Relaxed structures from a DFT study of the etch step *Ti + *OH + HBr(g) → *Ti-Br + H2O(g) (HBr turning OH into H2O) on hydroxylated anatase TiO2(001), with 4.7 terminal OH per nm²

They can include metastable forms and reference structures, such as a clean host or a free molecule. Learned potentials proposed many of the starting structures, and made any amorphous part.

A slab (BrH13O78Ti36), relaxed in r2SCAN+rVV10 with the first 63 atoms held:
128
Lattice="11.3252 0 0 0 11.3252 0 0 0 27.5" pbc="T T F"
H 8.209 0.358 6
H 1.219 0.565 6.51
H 5.074 3.08 6.616
O 7.602 0.597 6.709
H 11.316 2.146 6.725
O 0.296 0.587 6.818
O 3.492 0.589 6.821
H 3.692 1.567 6.768
H 7.426 2.144 6.76
O 11.254 3.138 6.788
O 4.137 3.077 6.883
O 7.269 3.125 6.881
O 0.017 5.879 7.621
O 3.733 5.895 7.627
O 7.56 5.909 7.598
O 11.28 9.149 7.622
O 3.805 9.166 7.598
O 7.571 9.197 7.658
Ti 11.31 4.165 8.206
Ti 3.755 10.856 8.22
Ti 7.536 10.867 8.233
Ti 3.772 4.221 8.28
Ti 7.527 4.213 8.252
Ti 11.322 10.812 8.269
Ti -0.001 7.499 8.414
Ti 3.772 7.538 8.405
Ti 7.549 7.511 8.417
O 5.666 11.151 8.643
O 1.909 3.917 8.657
O 9.411 4.004 8.693
O 9.453 11.131 8.65
O 5.644 4.198 8.778
O 5.663 7.532 8.775
O 9.434 7.519 8.785
O 1.884 7.566 8.78
O 1.871 10.9 8.752
O 3.765 3.738 10.233
O 7.541 3.722 10.218
O 11.323 3.737 10.187
O 7.551 11.246 10.197
O 11.315 11.25 10.237
O 3.781 11.277 10.204
O 3.774 7.502 10.328
O 7.546 7.479 10.333
O 11.324 7.494 10.337
Ti 1.874 3.714 10.639
Ti 9.431 3.734 10.633
Ti 5.655 11.305 10.639
Ti 9.438 11.298 10.65
Ti 5.659 3.75 10.664
Ti 1.887 7.501 10.727
Ti 5.658 7.518 10.728
Ti 9.437 7.509 10.728
Ti 1.89 11.271 10.658
O 1.876 1.839 11.058
O 5.665 1.846 11.059
O 9.434 1.844 11.06
O 1.883 5.615 11.093
O 5.657 5.631 11.125
O 9.435 5.617 11.103
O 1.894 9.389 11.119
O 5.66 9.404 11.093
O 9.427 9.398 11.096
O 5.658 11.301 12.626
O 9.431 11.281 12.607
O 1.888 3.729 12.672
O 5.653 3.733 12.691
O 9.426 3.726 12.683
O 1.871 7.51 12.676
O 5.67 7.522 12.696
O 9.428 7.505 12.694
O 1.886 11.294 12.656
Ti 1.879 9.415 13.039
Ti 5.661 9.42 13.03
Ti 9.431 9.403 13.031
Ti 5.661 1.846 13.112
Ti 9.428 1.832 13.078
Ti 1.886 1.859 13.105
Ti 1.871 5.608 13.096
Ti 5.662 5.596 13.116
Ti 9.435 5.579 13.123
O 3.77 9.437 13.422
O 7.547 9.448 13.43
O 11.317 9.421 13.433
O 0 1.837 13.507
O 7.549 1.856 13.523
O 3.778 5.66 13.521
O 3.767 1.84 13.553
O 7.538 5.641 13.572
O 11.312 5.614 13.551
O 9.445 1.39 14.962
O 5.678 1.584 15.046
O 1.898 5.942 15.013
O 1.885 9.356 14.986
O 5.658 9.414 14.974
O 9.43 9.387 14.986
O 1.854 1.679 15.081
O 5.629 5.748 15.13
O 9.433 5.751 15.113
Ti 3.771 9.429 15.337
Ti 7.544 9.402 15.35
Ti 11.319 9.376 15.353
Ti 3.779 1.434 15.532
Ti 7.565 1.375 15.497
Ti 11.316 1.368 15.466
Ti 0.008 6.042 15.541
Ti 7.557 6.033 15.546
Ti 3.77 6.096 15.472
O 7.518 7.714 16.096
O 11.3 7.737 16.141
O 3.812 7.752 16.094
O 0.034 11.024 16.126
O 3.745 11.05 16.128
O 7.535 11.008 16.162
O 3.829 2.474 16.943
O 7.817 2.469 16.857
O 10.949 2.52 16.854
H 3.747 3.454 17.046
H 7.67 3.454 16.994
H 0.075 4.031 17.008
O 0.278 5.008 16.962
O 7.528 4.988 17.049
O 3.43 5.052 17.018
H 10.014 2.515 17.13
H 2.483 5.052 17.256
H 6.976 5.259 17.813
H 4.37 5.503 18.299
Br 5.353 5.922 19.318

A slab (BrH13O78Ti36), relaxed in r2SCAN+rVV10 with the first 63 atoms held:
128
Lattice="11.3252 0 0 0 11.3252 0 0 0 27.5" pbc="T T F"
H 8.209 0.358 6
H 1.219 0.565 6.51
H 5.074 3.08 6.616
O 7.602 0.597 6.709
H 11.316 2.146 6.725
O 0.296 0.587 6.818
O 3.492 0.589 6.821
H 3.692 1.567 6.768
H 7.426 2.144 6.76
O 11.254 3.138 6.788
O 4.137 3.077 6.883
O 7.269 3.125 6.881
O 0.017 5.879 7.621
O 3.733 5.895 7.627
O 7.56 5.909 7.598
O 11.28 9.149 7.622
O 3.805 9.166 7.598
O 7.571 9.197 7.658
Ti 11.31 4.165 8.206
Ti 3.755 10.856 8.22
Ti 7.536 10.867 8.233
Ti 3.772 4.221 8.28
Ti 7.527 4.213 8.252
Ti 11.322 10.812 8.269
Ti -0.001 7.499 8.414
Ti 3.772 7.538 8.405
Ti 7.549 7.511 8.417
O 5.666 11.151 8.643
O 1.909 3.917 8.657
O 9.411 4.004 8.693
O 9.453 11.131 8.65
O 5.644 4.198 8.778
O 5.663 7.532 8.775
O 9.434 7.519 8.785
O 1.884 7.566 8.78
O 1.871 10.9 8.752
O 3.765 3.738 10.233
O 7.541 3.722 10.218
O 11.323 3.737 10.187
O 7.551 11.246 10.197
O 11.315 11.25 10.237
O 3.781 11.277 10.204
O 3.774 7.502 10.328
O 7.546 7.479 10.333
O 11.324 7.494 10.337
Ti 1.874 3.714 10.639
Ti 9.431 3.734 10.633
Ti 5.655 11.305 10.639
Ti 9.438 11.298 10.65
Ti 5.659 3.75 10.664
Ti 1.887 7.501 10.727
Ti 5.658 7.518 10.728
Ti 9.437 7.509 10.728
Ti 1.89 11.271 10.658
O 1.876 1.839 11.058
O 5.665 1.846 11.059
O 9.434 1.844 11.06
O 1.883 5.615 11.093
O 5.657 5.631 11.125
O 9.435 5.617 11.103
O 1.894 9.389 11.119
O 5.66 9.404 11.093
O 9.427 9.398 11.096
O 1.897 11.292 12.649
O 5.657 11.287 12.608
O 9.425 11.299 12.637
O 1.853 3.72 12.673
O 5.66 3.727 12.696
O 9.454 3.728 12.678
O 1.906 7.504 12.693
O 5.647 7.52 12.69
O 9.416 7.516 12.684
Ti 1.899 9.405 13.038
Ti 5.657 9.412 13.032
Ti 9.422 9.416 13.026
Ti 1.893 1.843 13.109
Ti 5.659 1.835 13.085
Ti 9.43 1.863 13.097
Ti 1.895 5.588 13.109
Ti 5.652 5.599 13.127
Ti 9.408 5.6 13.104
O 3.776 9.429 13.44
O 7.542 9.413 13.429
O 11.322 9.425 13.413
O 3.77 1.849 13.529
O 7.559 1.836 13.514
O 11.315 1.811 13.546
O 7.541 5.619 13.549
O 11.322 5.686 13.517
O 3.758 5.609 13.553
O 5.678 1.418 14.973
O 9.45 5.827 15.047
O 1.879 9.418 14.983
O 5.66 9.403 14.99
O 9.44 9.41 14.972
O 1.887 1.63 15.071
O 9.42 1.712 15.096
O 1.855 5.779 15.097
O 5.647 5.854 15.075
Ti 11.322 9.438 15.316
Ti 11.311 6.106 15.446
Ti 3.774 9.395 15.366
Ti 7.545 9.383 15.353
Ti 0 1.442 15.508
Ti 3.794 1.373 15.508
Ti 7.545 1.378 15.489
Ti 3.774 6.046 15.545
Ti 7.547 6.048 15.548
O 3.726 7.738 16.126
O 0.012 7.757 16.061
O 7.57 7.76 16.137
O 7.589 11.038 16.129
O 11.317 11.085 16.101
O 3.75 11.013 16.168
O 4.043 2.433 16.886
O 7.207 2.474 16.921
O 0.008 2.577 16.941
H 3.978 3.434 16.95
H 10.982 4.062 16.947
H 7.518 4.029 17.045
O 3.783 4.964 16.973
O 7.594 5.018 16.955
O 11.128 5.064 17.051
H 6.306 2.411 17.281
H 0.699 2.666 17.636
H 3.126 4.925 17.747
H 0.496 5.054 17.835
Br 1.747 4.322 19.137

A slab (BrH11O77Ti36), relaxed in r2SCAN+rVV10 with the first 63 atoms held:
125
Lattice="11.3252 0 0 0 11.3252 0 0 0 27.5" pbc="T T F"
H 8.209 0.358 6
H 1.219 0.565 6.51
H 5.074 3.08 6.616
O 7.602 0.597 6.709
H 11.316 2.146 6.725
O 0.296 0.587 6.818
O 3.492 0.589 6.821
H 3.692 1.567 6.768
H 7.426 2.144 6.76
O 11.254 3.138 6.788
O 4.137 3.077 6.883
O 7.269 3.125 6.881
O 0.017 5.879 7.621
O 3.733 5.895 7.627
O 7.56 5.909 7.598
O 11.28 9.149 7.622
O 3.805 9.166 7.598
O 7.571 9.197 7.658
Ti 11.31 4.165 8.206
Ti 3.755 10.856 8.22
Ti 7.536 10.867 8.233
Ti 3.772 4.221 8.28
Ti 7.527 4.213 8.252
Ti 11.322 10.812 8.269
Ti -0.001 7.499 8.414
Ti 3.772 7.538 8.405
Ti 7.549 7.511 8.417
O 5.666 11.151 8.643
O 1.909 3.917 8.657
O 9.411 4.004 8.693
O 9.453 11.131 8.65
O 5.644 4.198 8.778
O 5.663 7.532 8.775
O 9.434 7.519 8.785
O 1.884 7.566 8.78
O 1.871 10.9 8.752
O 3.765 3.738 10.233
O 7.541 3.722 10.218
O 11.323 3.737 10.187
O 7.551 11.246 10.197
O 11.315 11.25 10.237
O 3.781 11.277 10.204
O 3.774 7.502 10.328
O 7.546 7.479 10.333
O 11.324 7.494 10.337
Ti 1.874 3.714 10.639
Ti 9.431 3.734 10.633
Ti 5.655 11.305 10.639
Ti 9.438 11.298 10.65
Ti 5.659 3.75 10.664
Ti 1.887 7.501 10.727
Ti 5.658 7.518 10.728
Ti 9.437 7.509 10.728
Ti 1.89 11.271 10.658
O 1.876 1.839 11.058
O 5.665 1.846 11.059
O 9.434 1.844 11.06
O 1.883 5.615 11.093
O 5.657 5.631 11.125
O 9.435 5.617 11.103
O 1.894 9.389 11.119
O 5.66 9.404 11.093
O 9.427 9.398 11.096
O 1.866 11.293 12.645
O 5.685 11.285 12.591
O 9.435 11.3 12.641
O 1.878 3.724 12.668
O 5.65 3.731 12.692
O 9.442 3.736 12.685
O 1.898 7.499 12.701
O 5.647 7.516 12.705
O 9.421 7.518 12.67
Ti 1.875 9.405 13.036
Ti 5.671 9.411 13.027
Ti 9.431 9.423 13.029
Ti 1.88 1.842 13.102
Ti 5.667 1.825 13.067
Ti 9.445 1.874 13.107
Ti 1.881 5.582 13.116
Ti 5.652 5.586 13.137
Ti 9.425 5.62 13.111
O 7.549 9.423 13.431
O 11.317 9.418 13.423
O 3.774 9.486 13.409
O 3.778 1.845 13.493
O 7.556 1.851 13.508
O 0.004 5.642 13.534
O 11.322 1.841 13.559
O 3.764 5.646 13.582
O 7.523 5.623 13.571
O 5.671 1.322 14.932
O 9.441 6.002 15.008
O 1.884 9.402 14.976
O 5.66 9.438 14.977
O 9.436 9.351 14.981
O 1.92 1.606 15.052
O 9.41 1.67 15.084
O 1.871 5.689 15.126
O 5.634 5.695 15.161
Ti 3.773 9.439 15.308
Ti 11.318 9.403 15.347
Ti 7.549 9.386 15.358
Ti 0.006 1.421 15.543
Ti 3.794 1.375 15.451
Ti 7.539 1.368 15.459
Ti 11.321 6.066 15.508
Ti 3.768 6.027 15.556
Ti 7.554 6.048 15.551
O 3.778 7.716 15.97
O 0.052 7.743 16.117
O 7.489 7.748 16.143
O 7.603 11.027 16.14
O 11.309 11.034 16.126
O 3.733 11.03 16.15
O 4.181 2.527 16.757
O 7.118 2.551 16.794
O 10.954 4.98 16.943
O 0.07 2.447 16.957
H 6.159 2.601 16.987
H 11.313 3.437 17.047
H 7.628 4.038 16.998
O 7.856 5.01 16.962
H 10.021 4.996 17.226
H 3.742 3.244 17.259
Br 3.546 5.28 17.868

A slab (BrH11O77Ti36), relaxed in r2SCAN+rVV10 with the first 63 atoms held:
125
Lattice="11.3252 0 0 0 11.3252 0 0 0 27.5" pbc="T T F"
H 8.209 0.358 6
H 1.219 0.565 6.51
H 5.074 3.08 6.616
O 7.602 0.597 6.709
H 11.316 2.146 6.725
O 0.296 0.587 6.818
O 3.492 0.589 6.821
H 3.692 1.567 6.768
H 7.426 2.144 6.76
O 11.254 3.138 6.788
O 4.137 3.077 6.883
O 7.269 3.125 6.881
O 0.017 5.879 7.621
O 3.733 5.895 7.627
O 7.56 5.909 7.598
O 11.28 9.149 7.622
O 3.805 9.166 7.598
O 7.571 9.197 7.658
Ti 11.31 4.165 8.206
Ti 3.755 10.856 8.22
Ti 7.536 10.867 8.233
Ti 3.772 4.221 8.28
Ti 7.527 4.213 8.252
Ti 11.322 10.812 8.269
Ti -0.001 7.499 8.414
Ti 3.772 7.538 8.405
Ti 7.549 7.511 8.417
O 5.666 11.151 8.643
O 1.909 3.917 8.657
O 9.411 4.004 8.693
O 9.453 11.131 8.65
O 5.644 4.198 8.778
O 5.663 7.532 8.775
O 9.434 7.519 8.785
O 1.884 7.566 8.78
O 1.871 10.9 8.752
O 3.765 3.738 10.233
O 7.541 3.722 10.218
O 11.323 3.737 10.187
O 7.551 11.246 10.197
O 11.315 11.25 10.237
O 3.781 11.277 10.204
O 3.774 7.502 10.328
O 7.546 7.479 10.333
O 11.324 7.494 10.337
Ti 1.874 3.714 10.639
Ti 9.431 3.734 10.633
Ti 5.655 11.305 10.639
Ti 9.438 11.298 10.65
Ti 5.659 3.75 10.664
Ti 1.887 7.501 10.727
Ti 5.658 7.518 10.728
Ti 9.437 7.509 10.728
Ti 1.89 11.271 10.658
O 1.876 1.839 11.058
O 5.665 1.846 11.059
O 9.434 1.844 11.06
O 1.883 5.615 11.093
O 5.657 5.631 11.125
O 9.435 5.617 11.103
O 1.894 9.389 11.119
O 5.66 9.404 11.093
O 9.427 9.398 11.096
O 1.87 11.298 12.649
O 5.683 11.286 12.59
O 9.431 11.298 12.636
O 1.874 3.727 12.67
O 5.658 3.732 12.693
O 9.439 3.733 12.682
O 1.894 7.507 12.693
O 5.658 7.519 12.703
O 9.426 7.509 12.688
Ti 1.878 9.411 13.034
Ti 5.674 9.412 13.025
Ti 9.432 9.415 13.029
Ti 5.668 1.827 13.066
Ti 1.875 1.851 13.104
Ti 9.435 1.862 13.104
Ti 1.88 5.595 13.11
Ti 5.665 5.589 13.134
Ti 9.427 5.6 13.124
O 7.551 9.428 13.428
O 11.32 9.433 13.42
O 3.777 9.486 13.409
O 3.774 1.85 13.497
O 7.549 1.855 13.505
O -0.001 5.652 13.533
O 11.318 1.843 13.558
O 7.536 5.641 13.587
O 3.772 5.661 13.552
O 5.667 1.314 14.93
O 1.887 9.387 14.976
O 5.662 9.436 14.976
O 9.439 9.359 14.978
O 1.913 1.635 15.064
O 9.4 1.624 15.065
O 5.619 5.695 15.146
O 1.893 5.759 15.081
O 9.456 5.795 15.091
Ti 3.777 9.445 15.308
Ti 11.322 9.408 15.34
Ti 3.789 1.385 15.448
Ti 7.551 9.376 15.355
Ti 7.532 1.349 15.464
Ti 11.316 1.421 15.536
Ti 3.767 6.048 15.519
Ti 11.311 6.057 15.518
Ti 7.543 6.016 15.588
O 3.798 7.726 15.98
O 0.037 7.735 16.099
O 7.514 7.734 16.128
O 3.722 11.039 16.144
O 11.321 11.033 16.126
O 7.595 11.009 16.15
O 4.204 2.543 16.749
O 7.124 2.512 16.808
O 11.292 2.459 16.939
H 6.162 2.572 16.99
H 11.268 3.453 17.043
O 0.093 5.018 17.03
O 7.62 5.041 17.042
H 7.554 4.051 17.088
H 3.744 3.24 17.257
H 0.898 5.155 17.559
Br 3.426 5.279 17.854

A slab (BrH11O77Ti36), relaxed in r2SCAN+rVV10 with the first 63 atoms held:
125
Lattice="11.3252 0 0 0 11.3252 0 0 0 27.5" pbc="T T F"
H 8.209 0.358 6
H 1.219 0.565 6.51
H 5.074 3.08 6.616
O 7.602 0.597 6.709
H 11.316 2.146 6.725
O 0.296 0.587 6.818
O 3.492 0.589 6.821
H 3.692 1.567 6.768
H 7.426 2.144 6.76
O 11.254 3.138 6.788
O 4.137 3.077 6.883
O 7.269 3.125 6.881
O 0.017 5.879 7.621
O 3.733 5.895 7.627
O 7.56 5.909 7.598
O 11.28 9.149 7.622
O 3.805 9.166 7.598
O 7.571 9.197 7.658
Ti 11.31 4.165 8.206
Ti 3.755 10.856 8.22
Ti 7.536 10.867 8.233
Ti 3.772 4.221 8.28
Ti 7.527 4.213 8.252
Ti 11.322 10.812 8.269
Ti -0.001 7.499 8.414
Ti 3.772 7.538 8.405
Ti 7.549 7.511 8.417
O 5.666 11.151 8.643
O 1.909 3.917 8.657
O 9.411 4.004 8.693
O 9.453 11.131 8.65
O 5.644 4.198 8.778
O 5.663 7.532 8.775
O 9.434 7.519 8.785
O 1.884 7.566 8.78
O 1.871 10.9 8.752
O 3.765 3.738 10.233
O 7.541 3.722 10.218
O 11.323 3.737 10.187
O 7.551 11.246 10.197
O 11.315 11.25 10.237
O 3.781 11.277 10.204
O 3.774 7.502 10.328
O 7.546 7.479 10.333
O 11.324 7.494 10.337
Ti 1.874 3.714 10.639
Ti 9.431 3.734 10.633
Ti 5.655 11.305 10.639
Ti 9.438 11.298 10.65
Ti 5.659 3.75 10.664
Ti 1.887 7.501 10.727
Ti 5.658 7.518 10.728
Ti 9.437 7.509 10.728
Ti 1.89 11.271 10.658
O 1.876 1.839 11.058
O 5.665 1.846 11.059
O 9.434 1.844 11.06
O 1.883 5.615 11.093
O 5.657 5.631 11.125
O 9.435 5.617 11.103
O 1.894 9.389 11.119
O 5.66 9.404 11.093
O 9.427 9.398 11.096
O 1.868 11.288 12.639
O 5.682 11.299 12.626
O 9.43 11.29 12.629
O 1.891 3.722 12.67
O 5.646 3.737 12.689
O 9.432 3.734 12.688
O 1.89 7.499 12.701
O 5.645 7.518 12.697
O 9.435 7.512 12.676
Ti 1.873 9.403 13.032
Ti 5.668 9.423 13.02
Ti 9.436 9.415 13.024
Ti 1.884 1.834 13.106
Ti 5.661 1.855 13.097
Ti 9.441 1.856 13.101
Ti 1.885 5.576 13.111
Ti 5.65 5.602 13.129
Ti 9.427 5.605 13.115
O 7.551 9.401 13.418
O 11.317 9.425 13.423
O 3.773 9.474 13.396
O 3.779 1.827 13.525
O 7.547 1.836 13.517
O 11.319 1.848 13.533
O 0.011 5.637 13.541
O 7.528 5.632 13.564
O 3.759 5.654 13.571
O 1.886 1.566 15.028
O 9.422 1.569 15.034
O 9.444 5.926 15.033
O 1.884 9.42 14.976
O 5.663 9.409 14.965
O 9.433 9.365 14.98
O 5.679 1.636 15.052
O 1.883 5.676 15.141
O 5.631 5.737 15.127
Ti 3.773 9.445 15.293
Ti 7.549 9.369 15.336
Ti 11.32 9.402 15.344
Ti -0.001 1.394 15.52
Ti 3.771 1.415 15.517
Ti 7.542 1.376 15.486
Ti 3.769 6.048 15.546
Ti 7.546 6.041 15.543
Ti 0.008 6.052 15.509
O 3.755 7.732 15.976
O 0.042 7.731 16.101
O 7.51 7.746 16.136
O 3.795 11.035 16.12
O 7.56 11.033 16.105
O 11.303 11.015 16.146
O 11.306 2.433 16.932
O 3.753 2.383 16.963
O 7.615 2.435 16.998
H 11.295 3.426 17.022
H 7.609 4.018 17.035
O 7.713 5.008 16.966
O 11.041 4.989 16.988
H 3.744 3.28 17.357
H 10.145 5.066 17.352
H 8.23 2.153 17.687
Br 3.777 5.303 17.863

A slab (BrH11O77Ti36), relaxed in r2SCAN+rVV10 with the first 63 atoms held:
125
Lattice="11.3252 0 0 0 11.3252 0 0 0 27.5" pbc="T T F"
H 8.209 0.358 6
H 1.219 0.565 6.51
H 5.074 3.08 6.616
O 7.602 0.597 6.709
H 11.316 2.146 6.725
O 0.296 0.587 6.818
O 3.492 0.589 6.821
H 3.692 1.567 6.768
H 7.426 2.144 6.76
O 11.254 3.138 6.788
O 4.137 3.077 6.883
O 7.269 3.125 6.881
O 0.017 5.879 7.621
O 3.733 5.895 7.627
O 7.56 5.909 7.598
O 11.28 9.149 7.622
O 3.805 9.166 7.598
O 7.571 9.197 7.658
Ti 11.31 4.165 8.206
Ti 3.755 10.856 8.22
Ti 7.536 10.867 8.233
Ti 3.772 4.221 8.28
Ti 7.527 4.213 8.252
Ti 11.322 10.812 8.269
Ti -0.001 7.499 8.414
Ti 3.772 7.538 8.405
Ti 7.549 7.511 8.417
O 9.453 11.131 8.65
O 5.666 11.151 8.643
O 1.91 3.917 8.657
O 9.411 4.004 8.693
O 5.644 4.198 8.778
O 5.663 7.532 8.775
O 9.434 7.519 8.785
O 1.884 7.566 8.78
O 1.871 10.9 8.752
O 3.765 3.738 10.233
O 7.541 3.722 10.218
O 11.323 3.737 10.187
O 7.551 11.246 10.197
O 11.315 11.25 10.237
O 3.781 11.277 10.204
O 3.774 7.502 10.328
O 7.546 7.479 10.333
O 11.324 7.494 10.337
Ti 1.874 3.714 10.639
Ti 9.431 3.734 10.633
Ti 5.655 11.305 10.639
Ti 9.438 11.298 10.65
Ti 5.659 3.75 10.664
Ti 1.887 7.501 10.727
Ti 5.658 7.518 10.728
Ti 9.437 7.51 10.728
Ti 1.89 11.271 10.658
O 1.876 1.839 11.058
O 5.665 1.846 11.06
O 9.434 1.844 11.06
O 1.883 5.615 11.093
O 5.657 5.632 11.125
O 9.435 5.617 11.103
O 1.894 9.389 11.119
O 5.66 9.404 11.093
O 9.427 9.398 11.096
O 1.858 11.292 12.648
O 5.678 11.293 12.609
O 9.441 11.295 12.64
O 1.876 3.719 12.67
O 5.656 3.724 12.693
O 9.438 3.729 12.682
O 1.894 7.501 12.695
O 5.655 7.521 12.7
O 9.428 7.512 12.679
Ti 1.873 9.405 13.03
Ti 5.672 9.415 13.02
Ti 9.431 9.416 13.025
Ti 1.878 1.847 13.104
Ti 5.657 1.837 13.085
Ti 9.434 1.872 13.097
Ti 1.884 5.59 13.117
Ti 5.662 5.594 13.129
Ti 9.431 5.611 13.129
O 7.552 9.401 13.422
O 11.317 9.372 13.423
O 3.772 9.461 13.396
O 3.764 1.822 13.517
O 7.557 1.819 13.517
O 3.774 5.639 13.544
O 11.312 1.815 13.553
O 0.007 5.614 13.556
O 7.534 5.619 13.567
O 5.667 1.501 14.997
O 9.436 5.929 15.041
O 1.881 9.449 14.976
O 9.437 9.414 14.982
O 5.661 9.484 14.967
O 1.883 1.673 15.071
O 9.42 1.723 15.1
O 1.913 5.787 15.084
O 5.628 5.764 15.115
Ti 7.548 9.404 15.345
Ti 11.32 9.387 15.338
Ti 3.775 9.466 15.293
Ti 3.779 1.416 15.502
Ti 7.55 1.402 15.489
Ti 11.32 1.424 15.529
Ti 3.771 6.09 15.514
Ti 11.323 6.053 15.537
Ti 7.55 6.062 15.555
O 3.785 7.774 15.984
O 0.036 7.778 16.129
O 7.499 7.784 16.131
O 3.739 11.061 16.139
O 7.585 11.062 16.125
O 11.313 11.085 16.1
O 7.247 2.498 16.937
O 11.281 5.01 16.934
O 3.974 2.4 16.957
O 7.636 5.05 16.977
O 0.017 2.439 17.069
H 11.297 4.029 17.089
H 7.582 4.06 17.055
H 6.335 2.468 17.27
H 3.796 3.312 17.28
Br 3.678 5.305 17.818
H 0.19 2.033 17.924

A slab (BrH11O77Ti36), relaxed in r2SCAN+rVV10 with the first 63 atoms held:
125
Lattice="11.3252 0 0 0 11.3252 0 0 0 27.5" pbc="T T F"
H 8.21 0.36 6
H 1.22 0.57 6.51
H 5.07 3.08 6.62
O 7.6 0.6 6.71
H 11.32 2.15 6.73
O 0.3 0.59 6.82
O 3.49 0.59 6.82
H 3.69 1.57 6.77
H 7.43 2.14 6.76
O 11.25 3.14 6.79
O 4.14 3.08 6.88
O 7.27 3.13 6.88
O 0.02 5.88 7.62
O 3.73 5.9 7.63
O 7.56 5.91 7.6
O 3.81 9.17 7.6
O 11.28 9.15 7.62
O 7.57 9.2 7.66
Ti 7.53 4.21 8.25
Ti 11.31 4.17 8.21
Ti 3.76 10.86 8.22
Ti 7.54 10.87 8.23
Ti 3.77 4.22 8.28
Ti 11.32 10.81 8.27
Ti 0 7.5 8.41
Ti 3.77 7.54 8.4
Ti 7.55 7.51 8.42
O 5.67 11.15 8.64
O 9.45 11.13 8.65
O 1.91 3.92 8.66
O 9.41 4 8.69
O 5.64 4.2 8.78
O 5.66 7.53 8.78
O 9.43 7.52 8.78
O 1.88 7.57 8.78
O 1.87 10.9 8.75
O 3.76 3.74 10.23
O 7.54 3.72 10.22
O 11.32 3.74 10.19
O 7.55 11.25 10.2
O 11.32 11.25 10.24
O 3.78 11.28 10.2
O 3.77 7.5 10.33
O 7.55 7.48 10.33
O 11.32 7.49 10.34
Ti 1.87 3.71 10.64
Ti 9.43 3.73 10.63
Ti 5.66 11.3 10.64
Ti 9.44 11.3 10.65
Ti 5.66 3.75 10.66
Ti 1.89 7.5 10.73
Ti 5.66 7.52 10.73
Ti 9.44 7.51 10.73
Ti 1.89 11.27 10.66
O 1.88 1.84 11.06
O 5.66 1.85 11.06
O 9.43 1.84 11.06
O 1.88 5.61 11.09
O 5.66 5.63 11.12
O 9.44 5.62 11.1
O 1.89 9.39 11.12
O 5.66 9.4 11.09
O 9.43 9.4 11.1
O 5.675 11.291 12.605
O 9.441 11.297 12.641
O 1.874 3.717 12.672
O 5.654 3.724 12.694
O 9.438 3.726 12.678
O 1.893 7.501 12.694
O 5.655 7.521 12.7
O 9.422 7.512 12.68
O 1.857 11.293 12.651
Ti 1.869 9.407 13.031
Ti 5.668 9.413 13.022
Ti 9.428 9.416 13.026
Ti 1.878 1.85 13.105
Ti 5.655 1.837 13.081
Ti 9.432 1.87 13.102
Ti 1.884 5.59 13.114
Ti 5.661 5.591 13.126
Ti 9.431 5.61 13.125
O 7.548 9.403 13.422
O 11.314 9.371 13.424
O 3.769 9.46 13.396
O 3.763 1.824 13.521
O 7.555 1.82 13.514
O 3.773 5.64 13.539
O 11.313 1.816 13.556
O 0.005 5.617 13.552
O 7.533 5.617 13.564
O 5.667 1.487 14.993
O 9.435 5.924 15.039
O 9.433 9.406 14.982
O 1.877 9.452 14.977
O 5.658 9.482 14.966
O 1.883 1.683 15.079
O 9.417 1.706 15.098
O 1.913 5.787 15.079
O 5.626 5.76 15.112
Ti 7.545 9.397 15.345
Ti 11.316 9.385 15.34
Ti 3.771 9.466 15.294
Ti 0.002 1.422 15.53
Ti 3.783 1.416 15.506
Ti 7.546 1.391 15.484
Ti 3.77 6.088 15.512
Ti 11.323 6.051 15.533
Ti 7.548 6.056 15.551
O 3.784 7.773 15.981
O 0.035 7.776 16.128
O 7.494 7.777 16.129
O 3.738 11.06 16.14
O 7.583 11.053 16.13
O 11.297 11.082 16.103
O 7.251 2.49 16.933
O 11.29 5.011 16.932
O 4.002 2.406 16.953
H 7.577 4.051 17.046
O 7.633 5.042 16.972
O 0.01 2.442 17.067
H 11.313 4.027 17.077
H 6.337 2.462 17.263
H 3.8 3.308 17.286
Br 3.663 5.306 17.815
H 11.093 2.057 17.916
